Relaxed structures from a DFT study of these cases:
- Al on Ga's site with added H near the interface of amorphous Al2O3 on amorphous InGaZnO4
- Al on Ga's site near the interface of amorphous Al2O3 on amorphous InGaZnO4

They can include metastable forms and reference structures, such as a clean host or a free molecule. Learned potentials proposed many of the starting structures, and made any amorphous part.

A periodic cell (Al53Ga19HIn20O158Zn20, charge +1), relaxed in HSE06:
271
Lattice="11 0 0 0 11 0 0 0 25.6374" pbc="T T T"
O 0.225 9.882 0.247
Ga 8.269 3.717 0.275
O 7.566 9.44 0.27
In 2.557 3.911 0.504
Zn 6.831 0.198 0.588
Zn 3.516 0.514 0.625
O 5.679 7.186 0.676
Ga 5.653 5.273 1.035
O 8.973 5.297 1.013
In 10.946 6.102 1.078
In 3.536 7.496 1.078
O 1.371 7.689 1.108
In 9.395 9.048 1.102
O 5.823 3.159 1.181
O 3.81 5.371 1.306
O 3.319 9.78 1.541
O 3.028 2.16 1.628
O 8.995 2.645 1.595
Zn 10.915 2.834 1.644
O 0.329 0.903 1.73
Zn 1.451 9.629 1.827
O 5.71 0.237 2.231
O 0.848 4.442 2.192
O 9.755 7.463 2.489
Ga 5.793 2.025 2.571
O 8.831 10.374 2.747
O 6.373 5.504 2.81
Zn 8.498 5.739 2.858
O 4.31 7.767 3.086
Ga 10.407 0.222 3.161
Ga 2.851 1.942 3.423
In 4.358 9.922 3.363
Zn 8.783 2.78 3.5
O 0.514 9.688 3.56
O 1.229 6.707 3.751
O 7.095 1.919 3.9
O 4.598 2.602 3.896
Zn 4.965 4.633 3.947
Ga 10.864 7.909 3.91
Ga 1.327 4.844 3.952
In 6.122 7.313 4.026
O 2.953 0.276 4.146
O 9.204 4.496 4.217
O 10.043 1.496 4.387
O 1.679 2.95 4.359
Zn 3.017 7.099 4.478
In 7.593 10.921 4.511
O 3.203 5.134 4.58
O 6.033 9.425 4.609
O 7.981 6.97 4.818
Zn 1.72 10.075 5.14
O 3.142 8.795 5.344
Ga 5.749 2.353 5.501
O 6.145 4.174 5.483
Zn 0.037 2.652 5.613
O 10.664 7.993 5.698
O 0.716 4.749 5.836
In 8.137 5.057 5.845
O 5.275 6.781 5.907
O 8.938 10.2 5.923
O 6.63 0.909 6.196
In 2.682 3.878 6.236
In 8.683 8.224 6.453
In 4.849 8.715 6.525
O 4.181 2.375 6.633
Zn 0.151 6.378 6.678
O 1.037 10.422 6.936
O 1.449 2.364 7.091
O 9.773 2.285 7.217
Zn 5.604 5.352 7.238
Zn 2.765 0.868 7.31
O 9.205 6.336 7.295
In 10.022 0.153 7.431
O 6.875 8.846 7.57
O 4.238 10.521 7.594
O 7.404 4.365 7.698
O 3.81 4.698 7.887
O 1.412 7.25 7.953
Al 1.011 8.977 8.04
In 6.376 10.961 8.038
In 8.096 2.554 8.503
Ga 4.391 2.853 8.479
O 4.32 7.984 8.529
O 10.294 9.009 8.544
Zn 3.044 6.469 8.649
In 0.274 2.985 8.737
O 8.354 0.306 8.761
O 6.04 1.959 8.772
Zn 8.421 5.566 8.942
O 3.119 1.685 9.225
O 6.011 5.962 9.293
Ga 3.847 9.622 9.273
O 2.031 9.681 9.332
O 10.913 0.988 9.447
O 9.494 3.95 9.513
In 6.364 8.012 9.454
H 0.684 6.84 9.576
O 1.607 4.036 9.912
O 5.582 9.998 9.921
Zn 1.687 0.416 10.04
Ga 9.855 8.12 10.106
O 8.245 7.189 10.165
O 4.634 3.49 10.323
O 0.191 6.829 10.426
Ga 4.845 5.287 10.553
O 3.305 6.416 10.637
In 9.341 0.377 10.732
Zn 6.015 2.006 10.748
O 7.977 2.004 10.735
Ga 2.819 2.936 10.899
O 9.685 9.433 11.392
O 2.042 1.42 11.598
In 9.208 3.397 11.571
In 1.327 5.346 11.643
O 3.447 9.333 11.733
Ga 4.222 7.52 12.004
Zn 7.45 6.519 12.078
O 5.925 8.414 12.133
Zn 5.192 10.297 12.078
O 5.418 5.944 12.166
O 5.294 1.191 12.267
O 10.994 3.764 12.291
O 2.934 4.154 12.315
O 8.03 4.753 12.468
O 10.096 1.036 12.62
Ga 0.916 1.274 13.001
Ga 9.808 8.947 13.201
O 8.303 7.817 13.338
Ga 2.328 9.154 13.26
O 0.559 8.302 13.387
Zn 4.288 4.756 13.495
O 3.182 7.375 13.479
O 0.729 5.633 13.658
Ga 5.975 1.936 13.776
O 1.555 10.77 13.85
O 7.813 2.22 13.866
Ga 6.678 8.521 13.901
O 5.853 3.759 13.979
Al 0.071 4.056 14.113
Al 7.698 4.09 14.089
O 6.342 10.286 14.13
O 0.905 2.497 14.314
Al 0.684 7.038 14.643
O 9.529 9.98 14.678
In 9.275 1.069 14.813
O 9.42 3.961 14.835
O 7.39 5.598 15.072
O 3.135 9.265 15.058
O 4.095 5.714 15.305
Al 3.625 7.539 15.32
O 5.697 7.638 15.28
O 5.31 1.449 15.451
O 10.214 7.273 15.579
Al 1.96 10.459 15.603
O 3.05 3.422 15.793
O 1.973 6.818 15.777
Al 6.196 10.945 15.752
Al 5.773 5.749 15.874
O 0.665 4.29 16.028
Al 8.657 6.498 15.984
Al 1.371 2.535 16.063
Al 2.427 5.074 16.08
Al 9.839 8.993 16.175
O 7.833 0.335 16.284
O 2.212 1.016 16.29
O 0.519 9.658 16.34
O 10.477 1.923 16.422
Al 4.568 2.789 16.424
O 8.172 8.226 16.359
Al 9.764 3.613 16.659
O 5.701 4.137 16.775
O 5.535 9.748 16.837
Al 6.512 8.216 16.978
O 8.039 2.87 17.241
O 8.905 5.198 17.193
O 3.926 7.678 17.295
O 6.586 6.396 17.42
Al 7.241 4.395 17.618
O 2.74 10.198 17.691
Al 7.874 1.217 17.803
O 2.49 5.221 17.849
O 4.249 1.981 17.94
Al 4.177 9.315 17.858
O 1.501 2.599 18.034
Al 1.008 9.61 18.048
Al 2.611 1.076 18.13
Al 2.696 6.89 18.329
O 10.136 9.117 18.43
O 10.3 3.543 18.476
O 6.454 0.58 18.649
Al 1.128 4.322 18.643
O 1.347 7.981 18.568
Al 10.866 1.82 18.652
O 6.731 8.508 18.744
O 0.843 0.217 18.806
O 9.307 0.855 18.758
O 0.1 5.772 18.876
Al 9.435 5.079 19.204
Al 7.187 6.795 19.181
O 7.448 4.776 19.338
O 8.928 6.865 19.343
Al 10.675 7.46 19.259
Al 5.082 1.544 19.471
O 4.53 9.361 19.636
Al 9.459 10.313 19.605
Al 6.355 9.993 19.794
O 3.303 0.908 19.878
O 3.436 6.747 19.934
O 1.853 4.249 20.34
O 0.434 1.922 20.429
O 5.957 2.83 20.448
O 5.931 6.406 20.384
O 7.98 10.192 20.483
Al 0.955 0.198 20.692
Al 4.82 7.781 20.741
Al 6.128 4.64 20.803
O 2.055 9.762 20.838
O 5.538 0.38 20.874
O 9.754 4.718 20.925
Al 3.729 10.495 20.925
O 0.089 7.494 20.984
O 10.434 10.34 21.031
Al 2.924 5.486 21.053
Al 1.274 3.002 21.471
O 6.171 8.817 21.452
O 4.344 4.586 21.65
Al 6.571 1.686 21.803
Al 0.026 5.795 21.794
Al 1.646 8.175 21.763
O 3.591 8.217 22.012
O 1.787 6.279 22.141
Al 7.581 9.63 22.11
O 8.241 2.344 22.224
O 7.174 4.853 22.307
Al 8.866 4.197 22.379
O 0.96 0.472 22.499
O 2.658 2.456 22.505
O 0.388 3.957 22.627
O 3.827 10.925 22.733
Al 10.583 10.23 22.835
Al 4.11 3.371 22.919
O 6.975 0.11 22.987
O 9.036 9.068 22.962
O 5.58 2.408 23.112
O 9.758 5.941 23.069
Al 2.425 0.84 23.287
O 0.747 8.863 23.263
O 5.021 6.443 23.645
Al 4.128 7.902 23.64
Al 6.567 5.749 23.715
Al 5.324 10.816 23.68
Al 8.664 1.696 23.835
Al 9.258 7.46 23.751
O 9.961 0.506 24.152
O 9.282 3.522 24.186
O 7.567 7.152 24.204
O 5.355 9.123 24.241
Al 0.075 3.877 24.321
O 4.033 3.46 24.69
O 2.808 8.039 24.762
O 2.087 0.503 24.94
Al 5.683 2.62 25.008
Al 1.02 8.393 25
O 7.465 1.926 25.143
O 6.653 4.587 25.104
O 5.15 0.793 25.163
O 1.004 5.072 25.198
O 10.253 7.652 25.208
Al 6.536 8.203 25.2
O 0.515 2.53 25.355
Al 0.386 0.707 25.494

A periodic cell (Al53Ga19HIn20O158Zn20, charge +1), relaxed in HSE06:
271
Lattice="11 0 0 0 11 0 0 0 25.6374" pbc="T T T"
O 7.594 9.46 0.247
O 0.273 9.898 0.249
Ga 8.306 3.725 0.323
In 2.598 3.924 0.501
Zn 6.909 0.226 0.598
Zn 3.546 0.55 0.638
O 5.71 7.199 0.649
In 3.583 7.459 1.048
Ga 5.733 5.317 1.06
O 9.017 5.271 1.136
In 10.969 6.114 1.133
O 1.411 7.692 1.113
In 9.423 9.065 1.065
O 5.908 3.197 1.176
O 3.877 5.354 1.3
O 9.065 2.626 1.633
Zn 10.978 2.869 1.624
O 3.351 9.83 1.58
O 3.067 2.173 1.662
O 0.407 0.945 1.752
Zn 1.48 9.613 1.815
O 0.94 4.44 2.196
O 5.896 0.272 2.322
O 9.72 7.507 2.507
Ga 5.899 2.082 2.568
O 8.897 10.478 2.611
O 6.441 5.559 2.844
Zn 8.506 5.78 2.993
O 4.334 7.658 3.054
Ga 10.448 0.277 3.152
In 4.384 9.802 3.358
Ga 2.925 2.029 3.459
Zn 8.896 2.813 3.533
O 0.521 9.72 3.531
O 1.141 6.707 3.707
O 4.68 2.692 3.843
O 7.205 2.022 3.913
Zn 5.026 4.691 3.921
Ga 10.812 7.952 3.924
Ga 1.407 4.864 3.954
In 7.459 10.853 4.188
O 3.13 0.357 4.281
O 9.411 4.463 4.334
Zn 2.941 7.128 4.286
In 6.084 7.278 4.311
O 6.114 9.321 4.327
O 1.716 2.975 4.425
O 3.255 5.174 4.529
O 10.146 1.428 4.553
O 7.99 6.886 4.988
Zn 1.648 10.109 5.13
O 3.088 8.844 5.159
Ga 5.881 2.484 5.438
O 6.276 4.261 5.473
Zn 10.977 3.061 5.582
O 10.655 8.089 5.7
O 8.64 10.178 5.786
O 6.231 0.72 5.864
O 0.903 4.888 5.884
Zn 4.122 0.474 5.985
In 8.308 5.026 5.99
O 5.092 6.773 6.119
In 2.826 3.98 6.29
O 4.209 2.338 6.476
In 9.884 0.531 6.729
Zn 0.347 6.547 6.729
In 8.782 8.226 6.672
O 0.78 10.616 6.761
In 3.89 8.159 7.002
O 9.733 2.64 7.092
O 1.438 2.591 7.247
O 4.458 10.189 7.296
H 1.753 1.688 7.373
Zn 5.643 5.362 7.422
O 9.464 6.249 7.379
O 1.767 7.729 7.591
In 6.618 10.743 7.727
O 7.429 4.451 7.799
O 3.985 4.422 7.937
O 7.138 8.717 7.863
Al 0.875 9.276 7.926
O 8.518 0.458 8.368
Ga 4.389 2.638 8.487
O 10.252 8.884 8.492
O 6.093 1.86 8.569
In 8.069 2.595 8.579
In 0.178 3.121 8.904
Zn 8.513 5.574 9.026
O 3.422 1.118 9.104
O 4.192 8.328 9.093
Ga 3.939 10.251 9.129
O 1.982 9.772 9.246
O 5.894 6.107 9.298
O 10.977 1.117 9.427
Zn 2.245 7.653 9.638
O 9.4 3.88 9.691
In 6.298 8.145 9.691
O 5.75 10.374 9.807
Zn 1.713 0.551 9.982
O 1.663 3.943 10.025
Ga 9.996 7.954 10.084
O 8.327 7.099 10.237
O 4.511 3.416 10.328
Ga 4.696 5.276 10.4
O 0.491 6.968 10.432
In 9.439 0.234 10.455
Zn 6.042 1.281 10.517
O 7.972 1.711 10.659
O 3.2 6.408 10.783
Ga 2.873 3.025 11.172
O 9.749 9.383 11.289
O 2.139 1.42 11.626
In 1.217 5.363 11.637
In 9.125 3.034 11.774
O 3.373 9.341 11.85
Zn 7.515 6.368 11.992
Ga 4.208 7.505 12.003
O 5.886 8.467 11.991
O 5.42 5.924 12.051
O 5.235 1.214 12.245
O 10.938 3.718 12.286
Zn 4.983 10.325 12.389
O 10.101 1.034 12.493
O 2.845 4.228 12.529
O 8.08 4.641 12.474
Ga 0.909 1.254 12.96
Ga 9.794 8.935 13.094
O 8.285 7.802 13.243
Ga 2.269 9.113 13.326
O 0.527 8.28 13.436
Zn 4.351 4.876 13.464
O 3.237 7.355 13.531
Ga 5.957 2.018 13.689
O 0.611 5.621 13.665
O 7.825 2.204 13.756
Ga 6.668 8.464 13.805
O 1.497 10.759 13.872
O 5.876 3.814 14.038
Al 0.051 4.014 14.09
Al 7.721 4.101 14.108
O 6.234 10.214 14.088
O 0.851 2.435 14.325
O 9.504 9.996 14.562
Al 0.637 6.993 14.671
In 9.3 1.097 14.795
O 9.412 3.847 14.86
O 7.436 5.61 15.08
O 3.074 9.247 15.107
O 5.721 7.631 15.25
Al 3.619 7.523 15.34
O 5.329 1.47 15.382
O 4.115 5.709 15.356
O 10.18 7.265 15.606
Al 1.907 10.459 15.621
Al 6.174 10.948 15.694
O 3.054 3.401 15.801
O 1.959 6.784 15.772
Al 5.805 5.734 15.869
O 0.663 4.26 16.032
Al 9.813 9.009 16.032
Al 1.38 2.518 16.064
Al 2.441 5.051 16.081
Al 8.621 6.522 16.078
O 7.822 0.334 16.224
O 2.223 1.004 16.3
Al 4.589 2.784 16.405
O 8.173 8.289 16.355
O 0.442 9.691 16.37
O 10.493 1.886 16.465
Al 9.794 3.589 16.675
O 5.727 4.134 16.798
O 5.518 9.771 16.815
Al 6.505 8.248 16.953
O 8.059 2.834 17.246
O 8.924 5.168 17.21
O 3.946 7.678 17.297
O 6.657 6.422 17.387
Al 7.27 4.349 17.634
O 2.714 10.184 17.71
Al 7.894 1.175 17.78
O 4.282 1.953 17.92
O 2.502 5.212 17.852
Al 4.168 9.325 17.853
O 1.52 2.592 18.047
Al 2.623 1.067 18.136
Al 0.971 9.6 18.081
Al 2.714 6.881 18.328
O 10.317 3.533 18.494
O 6.478 0.561 18.648
O 1.366 7.964 18.563
O 10.188 9.112 18.578
Al 10.879 1.807 18.651
Al 1.148 4.312 18.656
O 6.735 8.518 18.729
O 0.854 0.221 18.835
O 9.315 0.837 18.762
O 0.121 5.762 18.911
Al 9.455 5.07 19.215
Al 7.205 6.807 19.165
O 7.461 4.765 19.342
O 8.943 6.852 19.336
Al 10.694 7.458 19.284
Al 5.108 1.536 19.464
O 4.543 9.365 19.635
Al 9.478 10.324 19.657
Al 6.373 9.993 19.794
O 3.332 0.912 19.881
O 3.458 6.746 19.936
O 0.45 1.933 20.447
O 1.885 4.249 20.351
O 5.951 6.408 20.367
O 5.982 2.824 20.456
O 7.988 10.193 20.506
Al 0.966 0.213 20.717
Al 4.839 7.784 20.732
Al 6.157 4.643 20.797
O 5.561 0.378 20.879
O 9.772 4.721 20.943
O 2.066 9.776 20.861
Al 3.749 10.499 20.932
O 0.105 7.494 21.012
Al 2.953 5.488 21.058
O 10.435 10.39 21.09
Al 1.303 3.007 21.481
O 6.19 8.808 21.46
O 4.378 4.59 21.655
Al 6.602 1.681 21.808
Al 0.057 5.793 21.802
Al 1.665 8.181 21.77
O 3.611 8.231 22.008
Al 7.594 9.628 22.126
O 8.27 2.357 22.249
O 1.82 6.285 22.151
O 7.196 4.863 22.311
Al 8.884 4.208 22.393
O 0.99 0.487 22.532
O 2.692 2.467 22.516
O 0.428 3.972 22.639
O 3.86 10.938 22.748
Al 4.149 3.374 22.921
Al 10.609 10.248 22.869
O 6.997 0.116 22.998
O 9.058 9.082 22.988
O 5.617 2.404 23.127
O 9.793 5.941 23.09
Al 2.462 0.856 23.298
O 0.768 8.867 23.278
O 5.049 6.458 23.639
Al 4.161 7.921 23.629
Al 6.596 5.766 23.716
Al 5.353 10.839 23.701
Al 9.294 7.469 23.754
Al 8.713 1.726 23.856
O 9.997 0.527 24.191
O 9.32 3.539 24.219
O 7.601 7.166 24.201
O 5.378 9.141 24.243
Al 0.109 3.913 24.331
O 4.075 3.461 24.697
O 2.845 8.053 24.767
O 2.135 0.525 24.957
Al 5.731 2.64 25.013
Al 1.052 8.391 25.002
O 6.715 4.619 25.113
O 5.199 0.807 25.204
O 7.513 1.946 25.166
O 1.025 5.104 25.227
O 10.282 7.653 25.226
Al 6.568 8.223 25.188
O 0.574 2.556 25.353
Al 0.433 0.729 25.503

A periodic cell (Al52Ga20HIn20O158Zn20, charge +1), relaxed in r2SCAN:
271
Lattice="11 0 0 0 11 0 0 0 25.6374" pbc="T T T"
O 7.57 9.443 0.216
Ga 8.313 3.694 0.313
O 0.299 9.883 0.257
In 2.555 3.876 0.457
Zn 6.935 0.213 0.637
Zn 3.576 0.463 0.678
O 5.693 7.149 0.655
Ga 5.793 5.278 1.005
In 9.41 9.057 1.038
O 5.89 3.182 1.144
O 8.951 5.286 1.11
In 3.573 7.455 1.091
O 1.392 7.665 1.144
In 10.93 6.111 1.175
O 3.908 5.244 1.414
O 3.09 2.156 1.61
O 9.076 2.62 1.632
Zn 10.97 2.869 1.645
O 3.355 9.729 1.593
O 0.426 0.954 1.749
Zn 1.473 9.585 1.859
O 0.929 4.44 2.177
O 5.789 0.225 2.3
Ga 5.82 2.054 2.528
O 9.593 7.522 2.541
O 8.816 10.559 2.451
O 6.367 5.448 2.863
Zn 8.446 5.755 2.984
Ga 10.376 0.278 3.082
O 4.239 7.549 3.107
Zn 4.505 4.697 3.301
Ga 2.811 1.968 3.397
Zn 8.808 2.833 3.539
O 0.402 9.704 3.508
In 4.305 9.775 3.476
O 0.963 6.694 3.707
O 7.154 1.955 3.798
O 4.577 2.717 3.793
Ga 1.218 4.848 3.987
Ga 10.671 7.981 3.98
O 2.948 0.31 4.108
In 7.367 10.779 4.074
O 9.445 4.499 4.22
Zn 2.762 7.121 4.279
In 6 7.1 4.325
O 6.097 9.167 4.284
O 1.634 2.97 4.359
O 10.114 1.431 4.495
O 3.116 5.188 4.522
Zn 1.621 10.202 5.028
O 7.92 6.75 5.084
O 2.965 8.824 5.115
Ga 5.607 2.239 5.367
O 8.73 10.038 5.51
O 6.444 3.884 5.592
Zn 0.135 2.898 5.661
O 6.311 0.623 5.779
O 10.616 8.106 5.783
O 0.821 4.9 5.913
In 8.557 4.905 6.056
O 5.026 6.803 6.194
In 2.8 4.038 6.32
In 9.74 0.558 6.471
O 4.092 2.305 6.522
H 6.43 3.998 6.563
In 8.634 8.195 6.606
O 0.808 10.764 6.707
Zn 0.339 6.562 6.761
O 9.585 2.765 6.922
In 3.845 8.319 6.947
Zn 2.696 0.946 7.119
O 1.448 2.547 7.183
O 4.076 10.407 7.327
O 9.481 6.29 7.464
O 1.742 7.726 7.622
Zn 5.589 5.68 7.65
In 6.331 10.814 7.651
O 7.359 4.563 7.819
O 7.027 8.795 7.84
O 4.028 4.51 7.937
Ga 0.796 9.333 7.91
O 8.398 0.477 8.097
In 8.055 2.618 8.523
Ga 4.402 2.751 8.516
O 6.064 1.907 8.565
O 10.1 9.09 8.631
In 0.242 3.118 8.814
O 3.314 1.224 9.117
Zn 8.54 5.568 9.093
O 4.188 8.344 9.06
Ga 3.846 10.245 9.231
O 10.911 1.146 9.437
O 1.933 9.804 9.359
O 5.926 6.154 9.485
O 9.422 3.843 9.629
Zn 2.27 7.625 9.607
In 6.3 8.221 9.743
O 5.679 10.439 9.786
O 1.712 3.925 10.003
In 9.333 10.961 9.965
Zn 1.596 0.567 10.086
Ga 10.006 7.944 10.153
O 8.333 7.12 10.261
O 4.561 3.43 10.358
O 0.504 6.954 10.377
Zn 6.081 1.306 10.528
O 8.04 1.549 10.551
Ga 4.711 5.278 10.551
O 3.214 6.437 10.809
Ga 2.896 2.992 11.164
O 9.761 9.423 11.299
In 1.232 5.349 11.607
O 2.152 1.408 11.677
In 9.17 2.856 11.751
O 3.385 9.39 11.835
Zn 7.552 6.319 12.013
Ga 4.219 7.548 12.024
O 5.894 8.525 11.962
O 5.209 1.252 12.222
O 10.934 3.73 12.24
O 5.432 5.971 12.167
O 8.085 4.547 12.379
Zn 4.979 10.366 12.427
O 2.895 4.243 12.483
O 10.116 1.088 12.739
Ga 0.935 1.281 13.04
Ga 9.801 8.984 13.101
O 8.305 7.794 13.215
Ga 2.277 9.147 13.328
O 0.539 8.297 13.404
Zn 4.321 4.886 13.524
O 3.225 7.387 13.531
Ga 5.931 2.044 13.683
O 7.79 2.198 13.731
O 0.655 5.623 13.653
Ga 6.696 8.469 13.785
O 1.523 10.775 13.915
O 5.872 3.839 14.036
Al 0.06 4.021 14.038
Al 7.739 4.083 14.052
O 6.241 10.223 14.066
O 1.008 2.553 14.314
Al 0.662 7.01 14.645
O 9.493 9.965 14.6
In 9.305 1.09 14.781
O 9.437 3.834 14.821
O 7.467 5.612 15.025
O 3.132 9.276 15.105
O 5.741 7.641 15.225
Al 3.642 7.547 15.343
O 5.314 1.47 15.371
O 4.127 5.735 15.364
O 10.21 7.258 15.595
Al 1.958 10.468 15.657
Al 6.179 10.954 15.678
O 3.078 3.439 15.822
Al 5.835 5.728 15.836
O 1.973 6.815 15.769
Al 8.65 6.513 16.043
Al 1.411 2.546 16.07
O 0.665 4.288 16.095
Al 2.442 5.081 16.095
Al 9.84 8.997 16.065
O 7.825 0.33 16.215
O 2.26 1.031 16.305
O 10.539 1.893 16.44
Al 4.602 2.791 16.407
O 8.195 8.27 16.354
O 0.48 9.685 16.371
Al 9.833 3.596 16.653
O 5.752 4.131 16.774
O 5.536 9.774 16.804
Al 6.526 8.249 16.94
O 8.082 2.82 17.222
O 8.932 5.162 17.184
O 3.965 7.689 17.299
O 6.659 6.421 17.366
Al 7.292 4.331 17.615
O 2.735 10.19 17.698
Al 7.906 1.167 17.77
O 4.304 1.964 17.925
O 2.529 5.228 17.864
Al 4.193 9.334 17.854
Al 2.643 1.081 18.142
O 1.539 2.596 18.063
Al 0.991 9.601 18.084
Al 2.737 6.895 18.337
O 10.318 3.525 18.493
O 6.493 0.551 18.645
Al 1.157 4.321 18.637
O 1.381 7.97 18.577
O 10.188 9.107 18.553
Al 10.891 1.806 18.656
O 6.756 8.522 18.72
O 0.871 0.219 18.838
O 9.329 0.828 18.754
O 0.123 5.764 18.888
Al 7.212 6.805 19.146
Al 9.463 5.06 19.209
O 7.476 4.751 19.324
O 8.948 6.847 19.338
Al 10.7 7.453 19.279
Al 5.128 1.534 19.464
O 4.558 9.36 19.639
Al 9.485 10.314 19.654
Al 6.39 9.988 19.791
O 3.346 0.912 19.884
O 3.467 6.752 19.947
O 1.88 4.25 20.345
O 5.961 6.401 20.352
O 0.447 1.923 20.459
O 6.005 2.811 20.451
O 7.999 10.189 20.515
Al 0.976 0.204 20.723
Al 4.85 7.774 20.742
Al 6.171 4.63 20.77
O 5.575 0.366 20.879
O 9.785 4.709 20.937
O 2.08 9.767 20.858
Al 3.763 10.497 20.936
O 0.115 7.482 21.011
Al 2.959 5.479 21.052
O 10.45 10.367 21.089
Al 1.311 3.003 21.478
O 6.204 8.786 21.473
O 4.39 4.579 21.628
Al 6.611 1.66 21.81
Al 0.067 5.782 21.808
Al 1.678 8.17 21.773
O 3.618 8.219 22.021
Al 7.608 9.61 22.135
O 8.284 2.325 22.247
O 1.833 6.272 22.16
O 7.211 4.843 22.283
Al 8.895 4.175 22.38
O 1.006 0.469 22.543
O 2.703 2.457 22.508
O 0.437 3.965 22.641
O 3.874 10.926 22.751
Al 4.157 3.375 22.906
Al 10.625 10.228 22.875
O 6.999 0.091 23.013
O 9.073 9.064 22.995
O 5.625 2.402 23.12
O 9.799 5.922 23.097
Al 2.48 0.848 23.31
O 0.786 8.848 23.288
O 5.042 6.408 23.634
Al 4.145 7.869 23.64
Al 6.605 5.742 23.682
Al 5.355 10.794 23.722
Al 9.289 7.447 23.76
Al 8.72 1.692 23.862
O 10.016 0.507 24.204
O 9.326 3.513 24.215
O 7.59 7.146 24.194
Al 0.104 3.923 24.332
O 5.348 9.097 24.259
O 4.079 3.482 24.681
O 2.834 7.977 24.784
O 2.167 0.512 24.973
Al 5.722 2.608 24.997
Al 1.054 8.36 25.018
O 6.729 4.588 25.072
O 5.198 0.785 25.206
O 7.516 1.92 25.17
O 1.008 5.133 25.223
O 10.274 7.637 25.234
Al 6.551 8.191 25.193
O 0.609 2.565 25.351
Al 0.463 0.719 25.512
